Relaxed structures from a DFT study of MgCp2 adsorbed on hydroxylated wurtzite ZnO(10-10), with 3.0 terminal OH, 3.0 bridging OH and 3.0 H2O per nm²

They can include metastable forms and reference structures, such as a clean host or a free molecule. Learned potentials proposed many of the starting structures, and made any amorphous part.

A slab (C10H42MgO80Zn64), relaxed in r2SCAN+rVV10 with the first 88 atoms held:
197
Lattice="12.9027 0 0 0 10.3924 0 0 0 35" pbc="T T F"
H 1.854 4.167 5.003
H 8.318 4.17 5.008
H 1.847 9.373 5
H 8.319 9.37 5.009
H 6.069 4.037 5.57
H 12.515 4.037 5.569
H 6.075 9.238 5.571
H 12.517 9.236 5.568
O 1.286 4.003 5.761
O 5.088 4.026 5.765
O 7.744 4.007 5.762
O 11.533 4.026 5.764
O 1.282 9.206 5.76
O 5.092 9.226 5.764
O 7.747 9.205 5.763
O 11.533 9.224 5.76
H 4.942 3.122 6.176
H 11.389 3.121 6.174
H 4.946 8.321 6.171
H 11.388 8.32 6.169
H 1.544 2.453 6.562
H 7.999 2.456 6.565
H 1.546 7.647 6.561
H 8.002 7.651 6.565
O 4.84 1.925 7.349
O 11.291 1.925 7.347
Zn 1.596 5.087 7.326
Zn 8.048 5.091 7.327
O 4.841 7.121 7.347
O 11.292 7.121 7.347
Zn 1.595 10.286 7.326
Zn 8.048 10.287 7.33
Zn 4.858 0.016 7.388
Zn 11.307 0.016 7.384
O 1.598 1.899 7.387
O 8.049 1.902 7.389
Zn 4.857 5.213 7.388
Zn 11.308 5.212 7.388
O 1.599 7.095 7.386
O 8.051 7.097 7.39
Zn 3.285 2.573 8.286
Zn 6.37 2.577 8.334
Zn 9.738 2.574 8.288
Zn 12.822 2.575 8.333
O 3.223 4.545 8.29
O 9.675 4.546 8.292
Zn 3.287 7.769 8.285
Zn 6.372 7.772 8.333
Zn 9.739 7.77 8.288
Zn 12.823 7.772 8.332
O 3.223 9.742 8.289
O 9.676 9.742 8.292
O 0.008 4.541 8.365
O 6.46 4.542 8.366
O 0.007 9.737 8.365
O 6.46 9.737 8.367
O 3.217 1.942 10.145
O 9.669 1.943 10.146
O 3.217 7.139 10.144
O 9.669 7.139 10.147
O 0 1.941 10.18
O 6.451 1.942 10.181
Zn 0.002 5.164 10.217
Zn 3.221 5.161 10.169
Zn 6.453 5.164 10.218
Zn 9.673 5.161 10.171
O 0 7.138 10.18
O 6.451 7.138 10.181
Zn 0.001 10.359 10.217
Zn 3.221 10.357 10.169
Zn 6.452 10.36 10.218
Zn 9.673 10.357 10.171
Zn 1.617 2.58 11.08
Zn 4.825 2.575 11.082
Zn 8.068 2.58 11.08
Zn 11.278 2.576 11.082
O 1.624 4.546 11.136
O 4.824 4.545 11.131
O 8.075 4.546 11.136
O 11.277 4.545 11.132
Zn 1.617 7.777 11.079
Zn 4.826 7.771 11.081
Zn 8.068 7.777 11.08
Zn 11.279 7.772 11.082
O 1.623 9.742 11.136
O 4.824 9.74 11.131
O 8.075 9.743 11.136
O 11.276 9.74 11.132
O 8.054 1.965 12.95
O 1.592 1.963 12.95
O 4.843 1.963 12.953
O 11.287 1.961 12.955
Zn 1.604 5.195 12.986
Zn 4.837 5.194 12.978
Zn 8.063 5.195 12.984
Zn 11.291 5.181 12.99
O 1.612 7.161 12.963
O 4.838 7.16 12.964
O 8.039 7.161 12.955
O 11.291 7.152 12.956
Zn 1.602 10.382 12.989
Zn 4.84 10.38 12.981
Zn 8.066 10.388 12.986
Zn 11.286 10.38 12.982
Zn 3.213 2.589 13.854
Zn 6.455 2.571 13.907
Zn 9.668 2.585 13.885
Zn 12.892 2.585 13.911
O 0.006 4.562 13.937
O 3.224 4.566 13.92
O 6.446 4.552 13.923
O 9.667 4.558 13.909
Zn 3.226 7.78 13.915
Zn 6.441 7.793 13.927
Zn 9.665 7.776 13.881
Zn 12.899 7.766 13.918
O 3.221 9.748 13.883
O 9.671 9.749 13.901
O 12.897 9.743 13.91
O 6.457 9.767 13.917
O 3.222 1.962 15.694
O 9.649 1.957 15.728
Zn 3.215 5.237 15.74
Zn 6.465 5.242 15.735
O 9.651 7.149 15.725
Zn 3.308 10.372 15.73
Zn 9.747 10.385 15.749
O 6.455 1.967 15.787
O 12.875 1.959 15.779
Zn 9.751 5.188 15.762
Zn 12.826 5.174 15.809
O 12.9 7.142 15.795
O 3.22 7.171 15.785
O 6.436 7.18 15.802
Zn 6.394 10.366 15.786
Zn 12.81 10.377 15.768
O 1.612 9.751 16.618
Zn 1.612 2.439 16.731
Zn 4.818 2.535 16.679
Zn 11.255 2.616 16.718
O 1.628 4.471 16.689
O 4.841 4.512 16.683
O 8.055 4.51 16.706
O 11.277 4.523 16.737
Zn 11.262 7.816 16.707
O 4.835 9.729 16.7
O 8.074 9.711 16.694
O 11.275 9.721 16.72
Zn 8.073 2.505 16.786
Zn 8.069 7.716 16.784
Zn 1.597 7.752 16.759
Zn 4.819 7.821 16.856
H 4.832 5.094 17.511
H 8.116 5.09 17.523
H 1.658 10.265 17.473
H 8.125 10.278 17.516
H 1.629 4.741 17.638
H 4.748 0.527 17.937
H 11.181 0.524 17.927
H 11.188 5.732 17.946
O 1.949 1.345 18.277
O 4.564 1.438 18.308
O 8.36 1.389 18.322
O 11.024 1.429 18.323
O 4.731 6.487 18.316
O 8.371 6.575 18.302
O 11.024 6.642 18.325
H 3.563 1.414 18.462
H 10.046 1.43 18.529
H 10.039 6.64 18.509
O 1.758 7.228 18.572
H 5.492 6.715 18.885
H 0.325 3.765 18.954
H 0.959 6.862 18.976
H 7.802 1.517 19.094
H 1.492 1.602 19.085
H 7.829 6.777 19.075
H 6.379 9.502 19.065
H 3.008 3.378 19.248
C 0.994 4.276 19.641
Mg 3.278 6.735 19.688
H 3.797 9.868 19.727
C 2.384 4.074 19.79
C 5.818 8.93 19.794
C 4.466 9.12 20.127
C 0.575 5.204 20.619
C 6.332 7.896 20.617
H 7.371 7.6 20.705
H 12.466 5.557 20.762
C 2.822 4.864 20.883
C 4.142 8.213 21.172
H 3.795 4.796 21.355
C 1.691 5.564 21.387
C 5.302 7.451 21.462
H 3.236 8.239 21.768
H 1.681 6.207 22.257
H 5.399 6.717 22.25

A slab (C10H42MgO80Zn64), relaxed in r2SCAN+rVV10 with the first 88 atoms held:
197
Lattice="12.9027 0 0 0 10.3924 0 0 0 35" pbc="T T F"
H 1.854 4.167 5.003
H 8.318 4.17 5.008
H 1.847 9.373 5
H 8.319 9.37 5.009
H 6.069 4.037 5.57
H 12.515 4.037 5.569
H 6.075 9.238 5.571
H 12.517 9.236 5.568
O 1.286 4.003 5.761
O 5.088 4.026 5.765
O 7.744 4.007 5.762
O 11.533 4.026 5.764
O 1.282 9.206 5.76
O 5.092 9.226 5.764
O 7.747 9.205 5.763
O 11.533 9.224 5.76
H 4.942 3.122 6.176
H 11.389 3.121 6.174
H 4.946 8.321 6.171
H 11.388 8.32 6.169
H 1.544 2.453 6.562
H 7.999 2.456 6.565
H 1.546 7.647 6.561
H 8.002 7.651 6.565
O 4.84 1.925 7.349
O 11.291 1.925 7.347
Zn 1.596 5.087 7.326
Zn 8.048 5.091 7.327
O 4.841 7.121 7.347
O 11.292 7.121 7.347
Zn 1.595 10.286 7.326
Zn 8.048 10.287 7.33
Zn 4.858 0.016 7.388
Zn 11.307 0.016 7.384
O 1.598 1.899 7.387
O 8.049 1.902 7.389
Zn 4.857 5.213 7.388
Zn 11.308 5.212 7.388
O 1.599 7.095 7.386
O 8.051 7.097 7.39
Zn 3.285 2.573 8.286
Zn 6.37 2.577 8.334
Zn 9.738 2.574 8.288
Zn 12.822 2.575 8.333
O 3.223 4.545 8.29
O 9.675 4.546 8.292
Zn 3.287 7.769 8.285
Zn 6.372 7.772 8.333
Zn 9.739 7.77 8.288
Zn 12.823 7.772 8.332
O 3.223 9.742 8.289
O 9.676 9.742 8.292
O 0.008 4.541 8.365
O 6.46 4.542 8.366
O 0.007 9.737 8.365
O 6.46 9.737 8.367
O 3.217 1.942 10.145
O 9.669 1.943 10.146
O 3.217 7.139 10.144
O 9.669 7.139 10.147
O 0 1.941 10.18
O 6.451 1.942 10.181
Zn 0.002 5.164 10.217
Zn 3.221 5.161 10.169
Zn 6.453 5.164 10.218
Zn 9.673 5.161 10.171
O 0 7.138 10.18
O 6.451 7.138 10.181
Zn 0.001 10.359 10.217
Zn 3.221 10.357 10.169
Zn 6.452 10.36 10.218
Zn 9.673 10.357 10.171
Zn 1.617 2.58 11.08
Zn 4.825 2.575 11.082
Zn 8.068 2.58 11.08
Zn 11.278 2.576 11.082
O 1.624 4.546 11.136
O 4.824 4.545 11.131
O 8.075 4.546 11.136
O 11.277 4.545 11.132
Zn 1.617 7.777 11.079
Zn 4.826 7.771 11.081
Zn 8.068 7.777 11.08
Zn 11.279 7.772 11.082
O 1.623 9.742 11.136
O 4.824 9.74 11.131
O 8.075 9.743 11.136
O 11.276 9.74 11.132
O 4.848 1.959 12.949
O 8.038 1.962 12.947
O 1.602 1.961 12.95
O 11.288 1.957 12.954
Zn 1.614 5.197 12.982
Zn 4.844 5.19 12.985
Zn 8.044 5.197 12.986
Zn 11.287 5.186 12.978
O 1.604 7.163 12.953
O 4.852 7.162 12.97
O 8.05 7.165 12.966
O 11.29 7.156 12.956
Zn 1.615 10.384 12.992
Zn 4.848 10.377 12.986
Zn 8.051 10.384 12.989
Zn 11.287 10.376 12.986
Zn 3.225 2.593 13.859
Zn 6.446 2.588 13.916
Zn 9.658 2.58 13.863
Zn 12.899 2.566 13.906
O 0.004 4.544 13.899
O 3.222 4.568 13.91
O 9.664 4.554 13.886
Zn 3.22 7.782 13.886
Zn 9.674 7.782 13.897
Zn 12.898 7.787 13.901
O 0.002 9.761 13.923
O 3.229 9.751 13.902
O 6.454 9.751 13.939
O 9.665 9.752 13.898
O 6.449 4.57 13.952
Zn 6.457 7.774 13.954
Zn 3.331 0.012 15.746
O 3.242 1.973 15.698
O 9.631 1.957 15.706
Zn 9.719 5.205 15.716
Zn 12.841 5.181 15.735
O 3.193 7.159 15.745
Zn 9.732 10.38 15.748
O 6.44 1.971 15.785
O 12.886 1.969 15.791
Zn 3.298 5.197 15.756
Zn 6.374 5.195 15.819
O 0 7.141 15.765
O 9.702 7.162 15.752
Zn 6.391 10.387 15.8
Zn 12.819 10.383 15.792
O 6.468 7.167 15.851
O 1.635 9.754 16.643
Zn 1.637 2.454 16.727
Zn 4.823 2.646 16.715
Zn 11.236 2.608 16.678
O 1.611 4.5 16.667
O 8.074 4.524 16.707
O 11.272 4.529 16.669
Zn 1.594 7.741 16.733
Zn 4.805 7.832 16.715
Zn 11.313 7.828 16.746
O 4.842 9.732 16.737
O 8.067 9.701 16.713
O 11.265 9.728 16.706
Zn 8.056 2.513 16.759
O 4.816 4.562 16.768
Zn 8.117 7.696 16.819
H 8.175 5.066 17.534
H 1.679 10.231 17.508
H 8.109 10.269 17.53
H 1.575 4.804 17.592
H 11.293 5.51 17.696
H 4.787 0.574 17.949
H 4.591 5.737 17.942
H 11.119 0.573 17.972
O 8.316 1.425 18.323
O 2.062 1.477 18.312
O 4.635 1.48 18.332
O 10.933 1.49 18.305
O 11.313 6.414 18.271
O 4.459 6.649 18.344
O 8.598 6.616 18.347
H 3.628 1.489 18.494
H 9.947 1.484 18.502
H 12.845 3.406 18.57
H 10.368 6.508 18.579
H 3.51 6.711 18.595
O 1.582 7.116 18.556
H 0.078 0.114 18.946
H 7.742 1.587 19.076
H 1.589 1.741 19.11
H 1.634 7.932 19.107
H 8.101 6.775 19.155
H 2.45 4.136 19.354
C 0.219 3.917 19.482
H 10.799 9.06 19.487
Mg 0.084 6.355 19.714
C 0.013 9.707 19.668
C 1.525 4.287 19.898
C 11.774 8.946 19.946
H 11.161 4.028 20.533
C 12.221 4.236 20.529
C 1.052 9.292 20.531
H 2.042 9.727 20.593
C 12.092 8.044 20.995
C 1.424 4.849 21.187
C 0.548 8.267 21.356
H 11.386 7.429 21.541
C 0.069 4.805 21.581
H 2.244 5.237 21.772
H 1.073 7.786 22.169
H 12.577 5.152 22.524

A slab (C10H42MgO80Zn64), relaxed in r2SCAN+rVV10 with the first 88 atoms held:
197
Lattice="12.9027 0 0 0 10.3924 0 0 0 35" pbc="T T F"
H 1.854 4.167 5.003
H 8.318 4.17 5.008
H 1.847 9.373 5
H 8.319 9.37 5.009
H 6.069 4.037 5.57
H 12.515 4.037 5.569
H 6.075 9.238 5.571
H 12.517 9.236 5.568
O 1.286 4.003 5.761
O 5.088 4.026 5.765
O 7.744 4.007 5.762
O 11.533 4.026 5.764
O 1.282 9.206 5.76
O 5.092 9.226 5.764
O 7.747 9.205 5.763
O 11.533 9.224 5.76
H 4.942 3.122 6.176
H 11.389 3.121 6.174
H 4.946 8.321 6.171
H 11.388 8.32 6.169
H 1.544 2.453 6.562
H 7.999 2.456 6.565
H 1.546 7.647 6.561
H 8.002 7.651 6.565
O 4.84 1.925 7.349
O 11.291 1.925 7.347
Zn 1.596 5.087 7.326
Zn 8.048 5.091 7.327
O 4.841 7.121 7.347
O 11.292 7.121 7.347
Zn 1.595 10.286 7.326
Zn 8.048 10.287 7.33
Zn 4.858 0.016 7.388
Zn 11.307 0.016 7.384
O 1.598 1.899 7.387
O 8.049 1.902 7.389
Zn 4.857 5.213 7.388
Zn 11.308 5.212 7.388
O 1.599 7.095 7.386
O 8.051 7.097 7.39
Zn 3.285 2.573 8.286
Zn 6.37 2.577 8.334
Zn 9.738 2.574 8.288
Zn 12.822 2.575 8.333
O 3.223 4.545 8.29
O 9.675 4.546 8.292
Zn 3.287 7.769 8.285
Zn 6.372 7.772 8.333
Zn 9.739 7.77 8.288
Zn 12.823 7.772 8.332
O 3.223 9.742 8.289
O 9.676 9.742 8.292
O 0.008 4.541 8.365
O 6.46 4.542 8.366
O 0.007 9.737 8.365
O 6.46 9.737 8.367
O 3.217 1.942 10.145
O 9.669 1.943 10.146
O 3.217 7.139 10.144
O 9.669 7.139 10.147
O 0 1.941 10.18
O 6.451 1.942 10.181
Zn 0.002 5.164 10.217
Zn 3.221 5.161 10.169
Zn 6.453 5.164 10.218
Zn 9.673 5.161 10.171
O 0 7.138 10.18
O 6.451 7.138 10.181
Zn 0.001 10.359 10.217
Zn 3.221 10.357 10.169
Zn 6.452 10.36 10.218
Zn 9.673 10.357 10.171
Zn 1.617 2.58 11.08
Zn 4.825 2.575 11.082
Zn 8.068 2.58 11.08
Zn 11.278 2.576 11.082
O 1.624 4.546 11.136
O 4.824 4.545 11.131
O 8.075 4.546 11.136
O 11.277 4.545 11.132
Zn 1.617 7.777 11.079
Zn 4.826 7.771 11.081
Zn 8.068 7.777 11.08
Zn 11.279 7.772 11.082
O 1.623 9.742 11.136
O 4.824 9.74 11.131
O 8.075 9.743 11.136
O 11.276 9.74 11.132
O 1.587 7.157 12.945
O 11.301 7.155 12.949
Zn 1.593 0 12.986
Zn 8.066 0 12.982
O 1.6 1.968 12.966
O 4.838 1.959 12.955
O 8.056 1.966 12.953
O 11.305 1.966 12.97
Zn 1.6 5.187 12.989
Zn 4.835 5.179 12.985
Zn 8.067 5.186 12.992
Zn 11.301 5.181 12.986
O 4.836 7.152 12.953
O 8.054 7.157 12.95
Zn 4.835 10.381 12.977
Zn 11.296 10.386 12.986
Zn 3.223 2.585 13.898
Zn 6.446 2.589 13.901
Zn 9.672 2.584 13.886
O 0.004 4.553 13.939
O 3.213 4.554 13.897
O 6.454 4.563 13.922
O 9.681 4.553 13.901
Zn 3.207 7.775 13.863
Zn 6.448 7.76 13.905
Zn 9.677 7.788 13.858
Zn 12.898 7.783 13.916
O 3.212 9.749 13.885
O 6.455 9.739 13.897
O 9.674 9.763 13.909
Zn 0.006 2.576 13.954
O 12.901 9.765 13.952
Zn 3.266 0.007 15.715
O 9.645 1.961 15.744
Zn 3.281 5.181 15.748
Zn 9.783 5.205 15.745
O 3.18 7.151 15.706
O 9.694 7.167 15.696
Zn 6.392 10.375 15.734
Zn 9.75 0 15.755
O 6.452 1.942 15.764
O 3.251 1.963 15.752
Zn 6.368 5.183 15.791
Zn 12.843 5.188 15.8
O 6.434 7.162 15.79
O 12.892 7.165 15.785
Zn 12.827 10.389 15.819
O 0.017 1.969 15.85
O 8.087 4.554 16.641
Zn 8.046 2.541 16.734
Zn 4.863 2.628 16.748
Zn 11.257 2.633 16.715
O 1.616 4.503 16.713
O 4.815 4.528 16.706
O 11.294 4.534 16.737
Zn 8.089 7.646 16.725
Zn 4.785 7.8 16.678
Zn 11.275 7.839 16.714
O 1.623 9.718 16.707
O 4.821 9.722 16.667
O 8.064 9.693 16.666
Zn 1.666 2.497 16.819
Zn 1.605 7.707 16.759
O 11.268 9.756 16.766
H 8.131 5.034 17.506
H 1.659 5.071 17.53
H 1.724 10.261 17.534
H 8.028 9.999 17.59
H 4.841 0.302 17.686
H 11.046 0.536 17.938
H 11.239 5.767 17.948
H 4.668 5.764 17.97
O 4.863 1.208 18.266
O 2.145 1.415 18.346
O 10.913 1.448 18.342
O 1.865 6.618 18.322
O 4.482 6.681 18.303
O 8.514 6.664 18.308
O 11.085 6.674 18.33
H 3.498 6.675 18.502
H 10.079 6.681 18.491
H 3.92 1.303 18.577
H 9.965 1.507 18.593
O 8.03 1.906 18.552
H 6.401 8.582 18.562
H 6.53 5.296 18.945
H 8.082 2.719 19.107
H 1.29 6.78 19.075
H 8.04 6.927 19.106
H 1.648 1.573 19.154
H 8.902 9.318 19.359
H 4.347 3.851 19.485
C 6.67 9.095 19.474
Mg 6.53 1.143 19.706
C 6.465 4.497 19.666
C 5.322 3.735 19.943
C 7.973 9.467 19.898
C 7.503 4.079 20.528
H 4.703 9.202 20.512
C 5.763 9.412 20.515
H 8.493 4.514 20.591
C 5.641 2.831 20.991
C 7.863 10.029 21.186
C 6.999 3.054 21.352
H 4.935 2.217 21.537
C 6.506 9.983 21.571
H 8.68 0.025 21.777
H 7.524 2.571 22.164
H 6.105 10.329 22.513

A slab (C10H42MgO80Zn64), relaxed in r2SCAN+rVV10 with the first 88 atoms held:
197
Lattice="12.9027 0 0 0 10.3924 0 0 0 35" pbc="T T F"
H 1.854 4.167 5.003
H 8.318 4.17 5.008
H 1.847 9.373 5
H 8.319 9.37 5.009
H 6.069 4.037 5.57
H 12.515 4.037 5.569
H 6.075 9.238 5.571
H 12.517 9.236 5.568
O 1.286 4.003 5.761
O 5.088 4.026 5.765
O 7.744 4.007 5.762
O 11.533 4.026 5.764
O 1.282 9.206 5.76
O 5.092 9.226 5.764
O 7.747 9.205 5.763
O 11.533 9.224 5.76
H 4.942 3.122 6.176
H 11.389 3.121 6.174
H 4.946 8.321 6.171
H 11.388 8.32 6.169
H 1.544 2.453 6.562
H 7.999 2.456 6.565
H 1.546 7.647 6.561
H 8.002 7.651 6.565
O 4.84 1.925 7.349
O 11.291 1.925 7.347
Zn 1.596 5.087 7.326
Zn 8.048 5.091 7.327
O 4.841 7.121 7.347
O 11.292 7.121 7.347
Zn 1.595 10.286 7.326
Zn 8.048 10.287 7.33
Zn 4.858 0.016 7.388
Zn 11.307 0.016 7.384
O 1.598 1.899 7.387
O 8.049 1.902 7.389
Zn 4.857 5.213 7.388
Zn 11.308 5.212 7.388
O 1.599 7.095 7.386
O 8.051 7.097 7.39
Zn 3.285 2.573 8.286
Zn 6.37 2.577 8.334
Zn 9.738 2.574 8.288
Zn 12.822 2.575 8.333
O 3.223 4.545 8.29
O 9.675 4.546 8.292
Zn 3.287 7.769 8.285
Zn 6.372 7.772 8.333
Zn 9.739 7.77 8.288
Zn 12.823 7.772 8.332
O 3.223 9.742 8.289
O 9.676 9.742 8.292
O 0.008 4.541 8.365
O 6.46 4.542 8.366
O 0.007 9.737 8.365
O 6.46 9.737 8.367
O 3.217 1.942 10.145
O 9.669 1.943 10.146
O 3.217 7.139 10.144
O 9.669 7.139 10.147
O 0 1.941 10.18
O 6.451 1.942 10.181
Zn 0.002 5.164 10.217
Zn 3.221 5.161 10.169
Zn 6.453 5.164 10.218
Zn 9.673 5.161 10.171
O 0 7.138 10.18
O 6.451 7.138 10.181
Zn 0.001 10.359 10.217
Zn 3.221 10.357 10.169
Zn 6.452 10.36 10.218
Zn 9.673 10.357 10.171
Zn 1.617 2.58 11.08
Zn 4.825 2.575 11.082
Zn 8.068 2.58 11.08
Zn 11.278 2.576 11.082
O 1.624 4.546 11.136
O 4.824 4.545 11.131
O 8.075 4.546 11.136
O 11.277 4.545 11.132
Zn 1.617 7.777 11.079
Zn 4.826 7.771 11.081
Zn 8.068 7.777 11.08
Zn 11.279 7.772 11.082
O 1.623 9.742 11.136
O 4.824 9.74 11.131
O 8.075 9.743 11.136
O 11.276 9.74 11.132
O 1.602 7.157 12.948
O 1.602 1.961 12.95
O 4.848 1.96 12.959
O 8.045 1.962 12.954
O 11.289 1.958 12.954
Zn 1.61 5.189 12.987
Zn 4.847 5.182 12.985
Zn 8.057 5.189 12.991
Zn 11.286 5.181 12.985
O 4.849 7.155 12.959
O 8.044 7.158 12.953
O 11.289 7.152 12.952
Zn 1.611 10.386 12.987
Zn 4.846 10.379 12.984
Zn 8.056 10.385 12.991
Zn 11.288 10.379 12.983
Zn 3.22 2.58 13.875
Zn 6.451 2.579 13.928
Zn 9.666 2.582 13.878
Zn 12.899 2.578 13.905
O 0.002 4.554 13.916
O 3.225 4.553 13.9
O 6.454 4.558 13.942
O 9.668 4.554 13.908
Zn 3.22 7.777 13.87
Zn 6.452 7.774 13.929
Zn 9.666 7.778 13.875
Zn 12.898 7.774 13.901
O 0.003 9.75 13.914
O 3.225 9.75 13.9
O 6.452 9.754 13.938
O 9.671 9.751 13.901
O 3.212 1.954 15.724
O 9.658 1.958 15.724
Zn 3.296 5.185 15.744
O 3.209 7.152 15.719
O 9.662 7.15 15.717
Zn 3.302 10.382 15.744
Zn 9.752 10.386 15.749
O 6.447 1.965 15.812
O 12.898 1.954 15.775
Zn 6.386 5.189 15.803
Zn 9.75 5.189 15.757
Zn 12.83 5.181 15.774
O 6.45 7.162 15.813
O 12.895 7.152 15.771
Zn 6.387 10.382 15.798
Zn 12.835 10.376 15.771
Zn 1.613 2.503 16.746
Zn 4.809 2.632 16.703
Zn 11.271 2.622 16.693
O 1.616 4.505 16.679
O 4.826 4.541 16.74
O 8.069 4.516 16.718
O 11.287 4.529 16.723
Zn 1.609 7.697 16.74
Zn 4.806 7.819 16.701
Zn 11.269 7.822 16.694
O 1.62 9.703 16.68
O 4.829 9.733 16.744
O 8.073 9.708 16.691
O 11.289 9.73 16.718
Zn 8.078 2.506 16.779
Zn 8.087 7.705 16.779
H 1.65 5.066 17.502
H 8.126 5.058 17.547
H 1.659 10.276 17.495
H 8.147 10.258 17.518
H 4.695 0.541 17.911
H 11.225 0.532 17.904
H 4.687 5.725 17.903
H 11.218 5.738 17.911
O 1.892 1.41 18.311
O 4.547 1.442 18.329
O 8.448 1.406 18.314
O 11.084 1.436 18.314
O 1.877 6.598 18.303
O 4.526 6.627 18.319
O 8.447 6.644 18.339
O 11.072 6.642 18.312
H 10.099 1.441 18.509
H 3.564 1.452 18.516
H 3.539 6.635 18.493
H 10.08 6.656 18.491
H 6.053 9.192 18.831
H 1.258 1.522 19.026
H 1.29 6.785 19.041
H 7.916 1.491 19.109
H 8.015 6.958 19.141
H 2.381 9.052 19.407
C 6.313 9.146 19.88
H 6.326 6.957 20.307
H 6.364 0.907 20.456
C 2.498 9.062 20.481
C 6.473 7.969 20.659
C 6.485 10.262 20.738
H 2.538 0.848 20.955
H 2.605 6.891 20.996
C 2.617 7.922 21.318
C 2.584 10.217 21.299
Mg 4.607 9.096 21.424
C 6.75 8.361 21.994
C 6.756 9.777 22.043
C 2.757 9.793 22.64
C 2.777 8.374 22.653
H 6.931 7.696 22.826
H 6.947 10.38 22.919
H 2.84 0.044 23.504
H 2.878 7.748 23.527

A slab (H32O80Zn64), relaxed in r2SCAN+rVV10 with the first 88 atoms held:
176
Lattice="12.9027 0 0 0 10.3924 0 0 0 31" pbc="T T F"
H 1.854 4.167 5.003
H 8.318 4.17 5.008
H 1.847 9.373 5
H 8.319 9.37 5.009
H 6.069 4.037 5.57
H 12.515 4.037 5.569
H 6.075 9.238 5.571
H 12.517 9.236 5.568
O 1.286 4.003 5.761
O 5.088 4.026 5.765
O 7.744 4.007 5.762
O 11.533 4.026 5.764
O 1.282 9.206 5.76
O 5.092 9.226 5.764
O 7.747 9.205 5.763
O 11.533 9.224 5.76
H 4.942 3.122 6.176
H 11.389 3.121 6.174
H 4.946 8.321 6.171
H 11.388 8.32 6.169
H 1.544 2.453 6.562
H 7.999 2.456 6.565
H 1.546 7.647 6.561
H 8.002 7.651 6.565
O 4.84 1.925 7.349
O 11.291 1.925 7.347
Zn 1.596 5.087 7.326
Zn 8.048 5.091 7.327
O 4.841 7.121 7.347
O 11.292 7.121 7.347
Zn 1.595 10.286 7.326
Zn 8.048 10.287 7.33
Zn 4.858 0.016 7.388
Zn 11.307 0.016 7.384
O 1.598 1.899 7.387
O 8.049 1.902 7.389
Zn 4.857 5.213 7.388
Zn 11.308 5.212 7.388
O 1.599 7.095 7.386
O 8.051 7.097 7.39
Zn 3.285 2.573 8.286
Zn 6.37 2.577 8.334
Zn 9.738 2.574 8.288
Zn 12.822 2.575 8.333
O 3.223 4.545 8.29
O 9.675 4.546 8.292
Zn 3.287 7.769 8.285
Zn 6.372 7.772 8.333
Zn 9.739 7.77 8.288
Zn 12.823 7.772 8.332
O 3.223 9.742 8.289
O 9.676 9.742 8.292
O 0.008 4.541 8.365
O 6.46 4.542 8.366
O 0.007 9.737 8.365
O 6.46 9.737 8.367
O 3.217 1.942 10.145
O 9.669 1.943 10.146
O 3.217 7.139 10.144
O 9.669 7.139 10.147
O 0 1.941 10.18
O 6.451 1.942 10.181
Zn 0.002 5.164 10.217
Zn 3.221 5.161 10.169
Zn 6.453 5.164 10.218
Zn 9.673 5.161 10.171
O 0 7.138 10.18
O 6.451 7.138 10.181
Zn 0.001 10.359 10.217
Zn 3.221 10.357 10.169
Zn 6.452 10.36 10.218
Zn 9.673 10.357 10.171
Zn 1.617 2.58 11.08
Zn 4.825 2.575 11.082
Zn 8.068 2.58 11.08
Zn 11.278 2.576 11.082
O 1.624 4.546 11.136
O 4.824 4.545 11.131
O 8.075 4.546 11.136
O 11.277 4.545 11.132
Zn 1.617 7.777 11.079
Zn 4.826 7.771 11.081
Zn 8.068 7.777 11.08
Zn 11.279 7.772 11.082
O 1.623 9.742 11.136
O 4.824 9.74 11.131
O 8.075 9.743 11.136
O 11.276 9.74 11.132
O 8.059 7.159 12.943
O 1.603 1.96 12.953
O 4.83 1.958 12.955
O 8.052 1.965 12.952
O 11.297 1.96 12.956
Zn 1.611 5.185 12.995
Zn 4.827 5.182 12.986
Zn 8.059 5.193 12.983
Zn 11.296 5.183 12.985
O 1.613 7.157 12.959
O 4.827 7.154 12.957
O 11.294 7.155 12.953
Zn 1.617 10.382 12.993
Zn 4.823 10.377 12.984
Zn 8.064 10.39 12.986
Zn 11.299 10.381 12.983
Zn 0.004 2.574 13.922
Zn 3.212 2.589 13.891
Zn 6.442 2.573 13.902
Zn 9.673 2.587 13.868
O 6.452 4.549 13.908
O -0.001 4.551 13.925
O 3.221 4.564 13.93
O 9.669 4.56 13.904
Zn 0.004 7.778 13.905
Zn 3.217 7.759 13.926
Zn 6.448 7.789 13.874
Zn 9.672 7.781 13.87
O 3.22 9.735 13.919
O 0.005 9.757 13.929
O 6.451 9.764 13.912
O 9.677 9.753 13.901
Zn 9.769 0.007 15.74
O 3.209 1.945 15.731
O 9.668 1.971 15.72
Zn 6.37 5.196 15.747
Zn 9.746 5.194 15.742
O 6.475 7.16 15.728
O 9.654 7.157 15.724
O 6.439 1.966 15.781
O 12.899 1.953 15.798
Zn 3.278 5.175 15.802
Zn 12.849 5.187 15.787
O 3.231 7.15 15.798
O 12.89 7.161 15.768
Zn 3.296 10.372 15.767
Zn 6.372 10.387 15.769
Zn 12.846 10.373 15.795
Zn 8.066 2.494 16.736
Zn 4.809 2.63 16.701
Zn 11.277 2.637 16.699
O 1.605 4.497 16.694
O 4.849 4.538 16.736
O 8.06 4.519 16.699
O 11.276 4.549 16.732
Zn 8.067 7.746 16.714
Zn 4.851 7.815 16.705
Zn 11.275 7.826 16.675
O 1.62 9.687 16.71
O 4.844 9.725 16.736
O 8.075 9.745 16.671
O 11.284 9.734 16.738
Zn 1.621 2.516 16.777
Zn 1.607 7.685 16.816
H 1.591 5.131 17.512
H 1.669 10.253 17.528
H 8.118 10.298 17.498
H 8.068 4.984 17.559
H 4.743 0.536 17.914
H 11.179 0.548 17.915
H 5.01 5.712 17.913
H 11.136 5.7 17.854
O 1.935 1.399 18.319
O 4.591 1.44 18.322
O 8.371 1.439 18.321
O 11.03 1.452 18.321
O 1.628 6.461 18.27
O 5.225 6.613 18.305
O 10.968 6.604 18.287
H 6.2 6.6 18.435
O 8.097 6.76 18.383
H 3.607 1.445 18.512
H 10.049 1.466 18.514
H 9.997 6.613 18.452
H 0.951 6.58 18.94
H 1.384 1.567 19.088
H 7.785 1.601 19.065
H 8.084 7.259 19.205
